Relaxed structures from a DFT study of interstitial H near the interface of amorphous HfO2 on amorphous In3GaZn2O8

They can include metastable forms and reference structures, such as a clean host or a free molecule. Learned potentials proposed many of the starting structures, and made any amorphous part.

A periodic cell (Ga10HHf40In30O160Zn20, charge -1), relaxed in r2SCAN:
261
Lattice="11 0 0 0 11 0 0 0 26.6804" pbc="T T T"
O 7.937 1.006 0.026
O 4.247 5.704 0.348
In 1.681 9.232 0.338
O 4.78 0.079 0.556
Ga 0.958 4.299 0.621
O 3.464 8.26 0.711
In 9.66 1.949 0.952
O 10.262 5.483 0.977
Zn 4.889 1.934 1.061
O 0.215 7.855 1.209
O 6.93 5.418 1.421
O 7.401 9.689 1.41
Zn 6.872 7.543 1.609
In 9.625 9.409 1.832
O 0.509 2.776 1.897
O 0.726 10.291 1.91
In 4.742 9.569 2.001
Zn 7.208 0.509 2.077
In 3.581 6.5 2.127
O 1.863 5.032 2.222
In 1.715 1.085 2.294
Zn 5.854 4.161 2.37
In 8.761 5.303 2.409
Ga 0.628 6.476 2.443
O 8.674 7.526 2.385
O 9.227 0.446 2.463
O 3.474 2.222 2.473
O 6.28 2.293 2.521
O 9.023 3.22 2.785
O 5.26 7.67 2.828
O 3.082 10.485 3.064
O 2.041 7.415 3.239
Zn 2.977 3.83 3.446
O 4.559 5.033 3.485
O 5.81 10.737 3.488
O 10.495 5.839 3.749
Zn 4.337 0.96 3.789
In 1.525 9.287 3.816
In 10.918 3.592 3.939
Zn 7.638 2.41 3.952
O 10.334 9.214 3.979
O 0.66 1.386 4.219
O 7.787 5.612 4.289
In 9.921 0.23 4.515
In 9.107 7.477 4.55
In 5.7 6.556 4.703
O 7.968 0.697 4.959
O 1.807 3.785 5.008
O 7.146 8.066 5.07
In 6.589 9.973 5.309
O 3.528 1.438 5.432
O 7.007 3.072 5.689
O 9.752 3.674 5.664
O 3.79 6.878 5.766
Ga 8.027 4.638 5.861
O 1.841 9.161 5.87
In 1.553 1.555 6.163
In 2.58 5.244 6.321
O 4.688 9.742 6.339
O 6.208 5.435 6.388
O 10.73 0.185 6.494
O 9.819 7.997 6.474
Ga 3.37 8.444 6.623
Ga 4.199 0.459 6.848
Zn 5.439 3.565 6.887
Zn 0.221 9.257 6.911
In 7.604 1.439 6.975
O 7.428 10.371 7.204
O 5.533 1.562 7.424
O 8.722 5.37 7.452
O 0.946 5.616 7.48
O 3.749 4.144 7.576
In 10.494 4.062 7.675
O 2.665 0.462 7.829
O 0.826 2.407 7.947
Ga 9.083 7.135 7.874
O 9.047 2.348 8.103
Zn 6.444 6.031 8.158
O 2.986 8.118 8.449
In 10.36 0.644 8.539
O 7.502 7.607 8.741
O 6.331 4.04 8.816
O 0.5 9.774 8.832
Zn 1.347 6.728 9.012
In 7.015 9.72 9.099
O 10.323 7.067 9.246
Zn 5.395 1.309 9.42
Zn 2.109 2.089 9.368
In 2.608 9.997 9.411
In 4.349 4.449 9.605
O 4.878 10.393 9.596
O 7.26 1.157 9.715
O 9.066 10.055 9.717
In 8.006 3.351 9.78
O 10.015 4.28 9.802
O 5.325 6.397 9.759
O 3.988 2.445 9.916
O 2.666 5.671 10.18
Ga 10.491 8.815 10.245
O 10.44 1.252 10.502
In 3.736 7.411 10.593
O 2.277 0.538 10.726
O 1.246 7.92 10.708
Ga 9.765 5.947 10.772
In 6.978 7.089 11.033
O 6.56 9.109 11.123
In 8.559 0.573 11.241
O 1.648 3.038 11.172
O 7.976 5.284 11.17
O 9.129 7.693 11.333
In 10.61 3.079 11.62
O 3.445 9.16 11.594
Ga 5.073 10.141 11.575
Zn 0.749 0.4 11.846
O 8.494 2.703 11.778
In 3.549 1.961 11.95
O 4.051 4.108 12.067
In 2.042 4.877 12.064
O 10.821 9.701 12.053
O 5.406 0.902 12.223
O 10.862 5.282 12.155
O 5.26 6.831 12.456
In 1.383 8.357 12.764
Zn 8.093 4.259 12.909
O 8.051 10.681 13.007
O 10.801 1.513 13.146
In 9.141 8.806 13.114
Ga 4.99 5.169 13.207
O 2.264 6.497 13.416
O 2.597 0.997 13.555
O 5.184 9.858 13.64
O 6.408 4.159 13.743
O 1.215 3.908 13.916
O 10.699 7.58 13.912
Zn 5.822 8.034 13.933
O 7.684 7.675 14.005
Hf 6.369 0.41 14.19
Zn 3.379 10.382 14.341
O 9.274 4.642 14.383
Hf 0.085 5.661 14.367
Zn 9.795 0.713 14.686
Hf 1.184 2.05 14.678
O 2.264 8.78 14.683
O 5.234 1.941 15.047
O 4.341 5.316 14.963
O 8.092 0.406 15.376
Hf 3.129 6.971 15.361
O 0.494 10.939 15.361
Zn 8.324 6.718 15.506
O 4.903 7.977 15.648
O 10.433 2.412 15.668
Hf 5.853 3.907 15.718
O 1.536 5.841 15.919
O 5.853 10.756 16.135
O 2.486 2.403 16.196
O 10.047 5.982 16.243
O 7.528 2.807 16.323
O 7.001 5.445 16.342
O 3.123 10.752 16.285
Hf 9.29 3.9 16.388
Hf 1.382 9.737 16.642
Hf 4.376 1.224 16.817
O 7.68 7.939 17.012
Hf 5.841 8.927 17.163
Hf 7.83 0.926 17.298
O 4.715 3.403 17.305
O 2.533 7.832 17.284
O 10.832 8.297 17.362
O 0.147 4.092 17.586
O 9.522 10.676 17.637
Hf 0.664 6.428 17.678
Hf 2.03 3.31 17.893
O 8.65 4.634 18.189
O 5.986 1.273 18.28
O 9.247 2.051 18.27
Hf 7.112 6.012 18.316
Hf 9.068 8.803 18.313
O 5.341 7.372 18.384
O 4.535 9.889 18.495
O 7.265 10.026 18.485
O 1.323 10.654 18.454
O 3.396 1.882 18.645
O 2.221 5.161 18.711
O 0.918 2.112 19.099
Hf 10.517 0.539 19.223
O 6.011 4.812 19.318
Hf 3.629 8.127 19.321
Hf 5.282 2.99 19.418
Hf 10.071 3.646 19.42
O 10.697 5.841 19.491
O 8.381 7.171 19.47
O 1.5 7.687 19.694
Hf 2.555 0.635 20.049
O 10.043 9.468 19.985
Hf 5.96 10.681 20.017
O 6.854 2.419 20.502
Hf 1.554 5.745 20.614
O 3.652 6.583 20.641
O 4.564 1.006 20.685
O 9.868 1.904 20.711
O 8.736 4.467 20.712
O 2.772 9.664 20.68
O 5.162 9.015 20.86
O 0.694 0.145 20.982
O 0.516 3.962 21.013
O 4.314 3.654 21.105
Hf 9.325 6.312 21.128
Hf 0.753 9.044 21.163
O 7.396 10.628 21.375
O 2.356 1.879 21.683
O 0.141 6.965 21.845
Hf 7.542 3.435 22.008
Hf 0.382 2.088 22.068
O 8.084 7.589 22.08
Hf 4.428 5.449 22.189
O 6.432 5.122 22.377
O 2.291 5.569 22.485
Hf 4.209 2.103 22.629
Hf 4.012 9.056 22.553
Hf 8.276 9.501 22.66
O 2.044 8.527 22.77
O 10.287 9.382 22.809
O 8.834 5.299 23.061
O 4.276 10.967 23.065
O 4.971 7.292 23.177
O 6.244 2.294 23.267
O 8.948 2.544 23.289
O 4.09 4.006 23.606
O 0.617 0.646 23.699
O 0.522 3.205 23.784
Hf 7.253 6.556 23.773
Hf 1.437 6.844 23.765
O 7.298 8.618 24.228
O 8.655 10.859 24.304
O 3.285 1.789 24.507
Hf 9.793 4.125 24.475
Hf 7.554 1.666 24.732
O 10.909 5.902 24.67
Hf 10.592 10.233 24.711
O 3.896 9.088 24.763
O 2.935 6.248 24.901
O 6.17 0.146 25.033
O 5.805 5.764 25.039
Hf 4.112 0.034 25.21
O 0.655 8.428 25.237
Hf 1.226 1.857 25.291
O 8.114 3.494 25.492
O 8.448 6.331 25.49
Hf 3.888 4.254 25.59
Hf 4.533 7.329 25.637
Hf 7.371 9.788 26.026
O 2.239 0.073 26.128
O 10.759 0.646 26.174
O 10.712 3.235 26.167
Hf 10.186 7.004 26.224
Zn 6.876 4.714 26.314
O 9.354 9.048 26.25
O 5.375 3.18 26.371
O 2.341 3.273 26.407
H 1.336 5.7 26.572
O 6.107 8.234 26.561

A periodic cell (Ga10HHf40In30O160Zn20, net moment 1 μB), relaxed in r2SCAN:
261
Lattice="11 0 0 0 11 0 0 0 26.6804" pbc="T T T"
In 1.727 9.239 0.277
O 4.096 5.502 0.421
H 3.131 5.367 0.533
O 5.06 10.955 0.477
Ga 0.836 4.085 0.71
O 3.464 8.174 0.748
In 9.603 1.838 0.939
O 10.483 5.38 0.879
Zn 5.107 1.834 1.062
O 0.376 7.781 1.101
Zn 6.913 7.425 1.444
O 6.925 5.311 1.454
O 7.385 9.611 1.477
O 8.85 7.319 1.575
In 9.63 9.372 1.794
O 0.582 2.648 1.907
O 1.96 5.108 1.917
O 0.725 10.197 1.907
In 4.867 9.516 1.972
In 1.837 0.964 2.089
Zn 7.248 0.383 2.302
In 8.851 5.254 2.329
In 3.678 6.583 2.314
O 3.576 2.161 2.364
Ga 0.706 6.463 2.381
O 9.246 0.385 2.463
O 6.4 2.253 2.516
Zn 5.921 4.098 2.537
O 9.113 3.187 2.729
O 5.415 7.636 2.809
O 3.142 10.403 2.956
Zn 3.025 3.78 3.281
O 2.046 7.34 3.348
O 4.584 5.026 3.521
O 5.807 10.701 3.547
O 10.507 5.865 3.642
Zn 4.292 0.889 3.802
In 1.55 9.269 3.79
O 10.283 9.071 3.889
Zn 7.755 2.412 3.964
In 10.972 3.426 3.971
O 0.718 1.278 4.219
O 7.885 5.615 4.236
In 9.969 0.117 4.523
In 5.815 6.59 4.725
In 9.272 7.357 4.694
O 1.862 3.929 4.781
O 8.029 0.683 4.943
O 7.316 8.091 4.916
In 6.663 9.943 5.347
O 3.524 1.381 5.446
O 9.79 3.658 5.649
O 7.05 3.083 5.662
O 3.871 6.911 5.717
O 1.894 9.214 5.847
Ga 8.089 4.637 5.855
In 1.557 1.298 6.213
In 2.623 5.253 6.218
O 6.325 5.469 6.383
O 4.766 9.717 6.363
O 10.722 0.089 6.522
O 9.915 7.979 6.562
Ga 3.415 8.445 6.622
Ga 4.265 0.439 6.862
Zn 5.491 3.576 6.866
In 7.644 1.44 6.962
Zn 0.33 9.211 6.995
O 7.497 10.368 7.224
O 5.578 1.573 7.419
O 8.818 5.36 7.433
O 1.01 5.574 7.443
O 3.812 4.202 7.508
In 10.563 4.021 7.683
O 2.732 0.377 7.851
O 0.862 2.329 7.93
Ga 9.139 7.105 7.94
O 9.083 2.342 8.1
Zn 6.46 6.032 8.181
O 2.982 8.097 8.429
In 10.337 0.601 8.572
O 6.358 4.051 8.801
O 7.543 7.592 8.758
O 0.541 9.769 8.887
Zn 1.408 6.707 8.98
In 7.047 9.715 9.118
O 10.399 7.042 9.286
Zn 5.422 1.325 9.426
Zn 2.11 2.059 9.39
In 2.657 9.957 9.469
In 4.346 4.454 9.557
O 4.936 10.4 9.607
O 7.289 1.167 9.725
O 9.091 10.043 9.744
In 8.028 3.348 9.777
O 10.04 4.27 9.81
O 5.332 6.401 9.771
O 3.996 2.453 9.907
O 2.672 5.649 10.191
Ga 10.532 8.803 10.281
O 10.45 1.243 10.524
O 2.3 0.533 10.749
In 3.741 7.375 10.672
O 1.307 7.922 10.749
Ga 9.791 5.934 10.794
In 6.99 7.083 11.048
O 1.653 3.026 11.191
O 7.994 5.282 11.176
O 6.607 9.11 11.158
In 8.565 0.576 11.268
O 9.158 7.685 11.343
In 10.615 3.072 11.627
O 3.491 9.176 11.595
Ga 5.114 10.147 11.582
O 8.5 2.707 11.79
Zn 0.763 0.4 11.864
In 3.558 1.961 11.958
O 4.043 4.098 12.097
In 2.043 4.867 12.085
O 10.83 9.7 12.081
O 5.424 0.91 12.241
O 10.869 5.274 12.186
O 5.248 6.833 12.467
In 1.368 8.352 12.803
Zn 8.092 4.257 12.915
O 8.064 10.694 13.043
In 9.129 8.804 13.12
O 10.802 1.518 13.164
Ga 4.982 5.168 13.217
O 2.275 6.501 13.443
O 2.597 1.009 13.581
O 5.183 9.868 13.668
O 6.409 4.175 13.76
O 1.214 3.918 13.948
O 10.684 7.573 13.938
Zn 5.809 8.04 13.949
O 7.669 7.671 14.009
Hf 6.354 0.427 14.205
O 9.252 4.652 14.41
Hf 0.065 5.655 14.391
Zn 3.371 10.384 14.357
Zn 9.766 0.738 14.686
Hf 1.173 2.058 14.694
O 2.242 8.787 14.722
O 4.329 5.325 14.977
O 5.211 1.959 15.063
O 8.067 0.435 15.398
Hf 3.113 6.965 15.38
O 0.462 10.956 15.383
Zn 8.299 6.725 15.517
O 10.417 2.436 15.688
Hf 5.835 3.923 15.723
O 4.877 7.989 15.665
O 1.512 5.856 15.958
O 2.459 2.426 16.231
O 5.827 10.781 16.166
O 10.015 5.991 16.275
O 3.096 10.767 16.308
O 7.5 2.824 16.35
Hf 9.261 3.909 16.412
O 6.972 5.464 16.363
Hf 1.349 9.755 16.646
Hf 4.339 1.252 16.824
O 7.638 7.956 17.026
Hf 5.804 8.947 17.18
Hf 7.787 0.942 17.314
O 4.702 3.433 17.322
O 2.512 7.849 17.335
O 10.798 8.315 17.376
O 0.099 4.112 17.628
Hf 0.61 6.438 17.704
O 9.48 10.697 17.654
Hf 1.983 3.333 17.924
O 8.599 4.649 18.222
O 5.943 1.291 18.301
O 9.21 2.071 18.294
Hf 7.069 6.04 18.329
Hf 9.03 8.824 18.319
O 5.29 7.401 18.407
O 4.486 9.903 18.538
O 7.221 10.038 18.507
O 1.286 10.67 18.474
O 3.362 1.912 18.666
O 2.161 5.183 18.757
O 0.881 2.125 19.131
Hf 10.468 0.559 19.241
Hf 3.541 8.154 19.283
Hf 5.251 3.028 19.399
Hf 10.013 3.673 19.447
O 5.967 4.864 19.368
O 10.638 5.864 19.531
O 8.326 7.206 19.491
O 1.419 7.711 19.731
Hf 2.501 0.649 20.043
O 9.996 9.493 19.995
Hf 5.918 10.698 20.033
O 6.808 2.458 20.512
O 3.591 6.633 20.63
O 4.518 1.024 20.71
O 9.82 1.932 20.737
Hf 1.484 5.779 20.655
O 2.722 9.676 20.706
O 8.696 4.504 20.758
O 0.648 0.17 21.004
O 0.477 3.983 21.049
O 5.135 9.071 20.961
O 4.241 3.687 21.059
Hf 9.252 6.357 21.154
Hf 0.687 9.071 21.189
O 7.366 10.691 21.373
O 2.303 1.907 21.686
O 0.06 6.977 21.902
Hf 7.476 3.477 22.016
Hf 0.337 2.126 22.072
Hf 4.381 5.492 22.104
O 7.989 7.612 22.122
O 6.371 5.189 22.398
O 2.264 5.668 22.532
Hf 4.157 2.121 22.567
Hf 3.909 9.106 22.567
Hf 8.185 9.544 22.677
O 1.957 8.55 22.809
O 10.199 9.412 22.8
O 4.106 0.022 23.106
O 8.787 5.356 23.119
O 6.161 2.358 23.26
O 8.853 2.603 23.314
O 4.83 7.313 23.298
O 4.006 4.04 23.488
O 0.633 0.663 23.743
O 0.441 3.231 23.802
Hf 7.173 6.593 23.805
Hf 1.322 6.874 23.832
O 7.23 8.653 24.265
O 8.592 10.93 24.268
Hf 9.735 4.166 24.516
O 3.309 1.931 24.588
Hf 7.467 1.716 24.735
Hf 10.489 10.254 24.699
O 3.777 9.161 24.843
O 6.114 0.156 24.891
O 10.865 5.916 24.875
O 5.65 5.679 25.094
O 2.745 6.314 25.087
Hf 4.117 0.107 25.237
O 0.568 8.507 25.236
Hf 1.182 1.879 25.292
Hf 3.987 4.038 25.431
O 8.301 6.294 25.522
O 8.114 3.485 25.57
Hf 4.416 7.344 25.572
Hf 7.24 9.861 26.077
O 10.823 0.571 26.209
O 5.447 2.956 26.203
O 10.638 3.108 26.18
O 9.259 9.14 26.212
O 2.208 3.53 26.257
Zn 6.89 4.742 26.316
Hf 9.987 7.106 26.34
O 2.374 0.288 26.439
O 6.011 8.207 26.543
O 7.889 0.924 26.665

A periodic cell (Ga10HHf40In30O160Zn20, net moment 1 μB), relaxed in r2SCAN:
261
Lattice="11 0 0 0 11 0 0 0 26.6804" pbc="T T T"
H 1.554 6.743 0.149
In 1.874 9.254 0.094
O 4.344 5.691 0.315
O 5.087 10.964 0.502
O 0.978 7.294 0.721
O 3.563 8.23 0.74
Ga 0.835 4.001 0.762
In 9.586 1.849 0.935
O 10.515 5.339 0.958
Zn 5.036 1.845 1.099
O 7.049 5.362 1.428
Zn 6.988 7.439 1.446
O 7.42 9.61 1.482
O 9.059 7.379 1.554
In 9.586 9.467 1.798
O 0.716 9.914 1.756
O 0.546 2.506 1.878
In 1.803 0.829 2.018
O 1.984 4.897 2.028
In 4.857 9.48 1.983
In 3.717 6.448 2.126
Zn 7.207 0.4 2.279
O 3.527 2.068 2.397
In 8.912 5.245 2.374
Ga 0.794 6.286 2.43
O 9.24 0.426 2.492
O 6.432 2.272 2.479
Zn 5.99 4.131 2.467
O 9.134 3.177 2.762
O 5.428 7.577 2.765
O 3.08 10.341 2.955
Zn 3.069 3.695 3.348
O 2.123 7.261 3.262
O 4.617 4.97 3.476
O 5.78 10.684 3.536
O 10.529 5.917 3.689
Zn 4.225 0.814 3.813
In 1.541 9.149 3.773
O 10.293 9.085 3.89
Zn 7.74 2.399 3.969
In 10.992 3.303 3.98
O 0.727 1.187 4.204
O 7.904 5.618 4.232
In 9.954 0.094 4.572
In 5.789 6.569 4.682
In 9.268 7.379 4.71
O 1.866 3.805 4.852
O 7.302 8.09 4.87
O 8.008 0.667 4.951
In 6.647 9.931 5.344
O 3.537 1.359 5.465
O 9.805 3.638 5.643
O 7.061 3.076 5.674
O 3.868 6.869 5.726
Ga 8.099 4.633 5.845
O 1.88 9.123 5.832
In 1.572 1.321 6.209
In 2.618 5.217 6.226
O 6.332 5.474 6.359
O 4.753 9.692 6.359
O 10.741 0.09 6.542
O 9.896 8.008 6.575
Ga 3.413 8.407 6.624
Ga 4.268 0.414 6.882
Zn 5.501 3.571 6.862
In 7.639 1.427 6.978
Zn 0.347 9.206 7.008
O 7.484 10.351 7.222
O 5.576 1.56 7.426
O 8.833 5.359 7.415
O 1.009 5.568 7.444
O 3.821 4.183 7.513
In 10.564 4.013 7.679
O 2.723 0.354 7.848
O 0.87 2.328 7.938
Ga 9.14 7.1 7.942
O 9.088 2.333 8.1
Zn 6.45 6.034 8.161
O 2.985 8.084 8.437
In 10.35 0.599 8.581
O 6.367 4.05 8.791
O 7.542 7.579 8.76
O 0.546 9.76 8.898
Zn 1.41 6.695 8.983
In 7.051 9.703 9.12
O 10.403 7.035 9.286
Zn 5.426 1.317 9.434
Zn 2.112 2.057 9.4
In 2.66 9.948 9.475
In 4.356 4.444 9.559
O 4.939 10.393 9.605
O 7.294 1.163 9.722
O 9.094 10.039 9.745
In 8.033 3.345 9.777
O 10.042 4.264 9.809
O 5.334 6.394 9.765
O 4 2.446 9.911
O 2.677 5.637 10.188
Ga 10.534 8.795 10.284
O 10.453 1.238 10.531
In 3.742 7.365 10.669
O 2.305 0.528 10.752
Ga 9.793 5.928 10.794
O 1.311 7.907 10.753
In 6.991 7.074 11.045
O 1.655 3.02 11.195
O 7.997 5.274 11.177
O 6.609 9.101 11.158
In 8.567 0.571 11.27
O 9.16 7.678 11.341
In 10.617 3.068 11.634
O 3.495 9.167 11.592
Ga 5.118 10.139 11.585
O 8.501 2.701 11.791
Zn 0.768 0.394 11.869
In 3.563 1.956 11.962
O 4.049 4.093 12.098
In 2.048 4.862 12.085
O 10.834 9.693 12.079
O 5.429 0.904 12.238
O 10.873 5.268 12.184
O 5.25 6.827 12.465
In 1.373 8.346 12.803
Zn 8.095 4.252 12.919
O 8.065 10.687 13.044
In 9.132 8.798 13.118
O 10.804 1.509 13.168
Ga 4.986 5.164 13.22
O 2.273 6.493 13.445
O 2.602 1.002 13.58
O 5.189 9.864 13.668
O 6.412 4.172 13.764
O 1.219 3.911 13.946
O 10.687 7.569 13.936
Zn 5.814 8.035 13.949
O 7.673 7.66 14.001
Hf 6.359 0.426 14.206
O 9.262 4.645 14.408
Hf 0.074 5.652 14.39
Zn 3.377 10.38 14.358
Zn 9.775 0.729 14.698
Hf 1.178 2.051 14.693
O 2.251 8.784 14.717
O 4.334 5.325 14.979
O 5.215 1.96 15.064
O 8.07 0.442 15.398
Hf 3.118 6.967 15.384
O 0.471 10.949 15.387
Zn 8.308 6.727 15.517
O 10.427 2.432 15.691
Hf 5.836 3.925 15.729
O 4.884 7.988 15.665
O 1.523 5.846 15.958
O 2.467 2.417 16.227
O 5.832 10.784 16.167
O 10.026 5.995 16.268
O 3.106 10.764 16.307
O 7.503 2.829 16.352
Hf 9.27 3.908 16.409
O 6.976 5.468 16.359
Hf 1.363 9.754 16.656
Hf 4.342 1.256 16.824
O 7.641 7.966 17.015
Hf 5.806 8.951 17.18
Hf 7.788 0.948 17.315
O 4.695 3.433 17.323
O 2.515 7.845 17.33
O 10.806 8.319 17.378
O 0.112 4.12 17.621
O 9.481 10.705 17.649
Hf 0.628 6.447 17.7
Hf 1.993 3.341 17.912
O 8.615 4.656 18.215
O 5.939 1.298 18.306
O 9.219 2.08 18.283
Hf 7.075 6.037 18.324
Hf 9.032 8.831 18.311
O 5.302 7.401 18.413
O 4.488 9.904 18.534
O 7.221 10.046 18.506
O 1.29 10.68 18.475
O 3.362 1.923 18.671
O 2.182 5.183 18.76
O 0.886 2.14 19.125
Hf 10.476 0.569 19.231
O 5.975 4.848 19.346
Hf 3.575 8.151 19.32
Hf 5.237 3.027 19.418
Hf 10.027 3.679 19.438
O 10.663 5.873 19.525
O 8.344 7.205 19.469
O 1.451 7.714 19.736
O 9.999 9.498 19.989
Hf 5.904 10.714 20.025
Hf 2.504 0.672 20.058
O 6.815 2.46 20.501
O 4.516 1.045 20.722
O 9.822 1.941 20.724
O 8.707 4.512 20.746
Hf 1.512 5.781 20.656
O 3.608 6.621 20.668
O 2.724 9.698 20.713
O 5.114 9.066 20.939
O 0.648 0.185 21
O 0.483 3.995 21.046
O 4.276 3.706 21.126
Hf 9.279 6.363 21.129
Hf 0.696 9.084 21.178
O 7.355 10.701 21.36
O 2.305 1.927 21.696
O 0.082 6.985 21.895
Hf 7.471 3.493 21.992
Hf 0.329 2.144 22.067
O 8.011 7.63 22.075
Hf 4.392 5.502 22.187
O 6.401 5.227 22.369
Hf 4.143 2.156 22.627
O 2.261 5.649 22.554
Hf 3.904 9.133 22.565
Hf 8.203 9.55 22.637
O 1.956 8.569 22.809
O 10.213 9.423 22.776
O 4.175 0.023 23.118
O 8.839 5.386 23.096
O 6.173 2.371 23.258
O 8.867 2.624 23.288
O 4.785 7.372 23.31
O 4.028 4.072 23.607
O 0.618 0.672 23.721
O 0.428 3.244 23.802
Hf 7.246 6.604 23.783
Hf 1.327 6.881 23.81
O 7.27 8.667 24.24
O 8.6 10.937 24.241
Hf 9.728 4.194 24.529
O 3.227 1.863 24.55
Hf 7.505 1.72 24.686
Hf 10.49 10.268 24.676
O 6.13 0.183 24.899
O 10.923 5.899 24.901
O 3.693 9.208 24.923
O 5.769 5.765 24.995
O 2.738 6.367 25.129
Hf 4.137 0.142 25.25
O 0.556 8.526 25.199
Hf 1.171 1.891 25.268
O 8.056 3.512 25.524
O 8.408 6.298 25.49
Hf 3.884 4.257 25.582
Hf 4.507 7.359 25.599
Hf 7.267 9.883 26.055
O 10.836 0.569 26.194
O 10.597 3.118 26.18
O 9.285 9.139 26.201
O 5.314 3.086 26.325
O 2.164 3.517 26.258
Zn 6.762 4.687 26.324
Hf 9.991 7.115 26.325
O 2.396 0.346 26.507
O 6.104 8.234 26.523
O 7.914 0.934 26.642
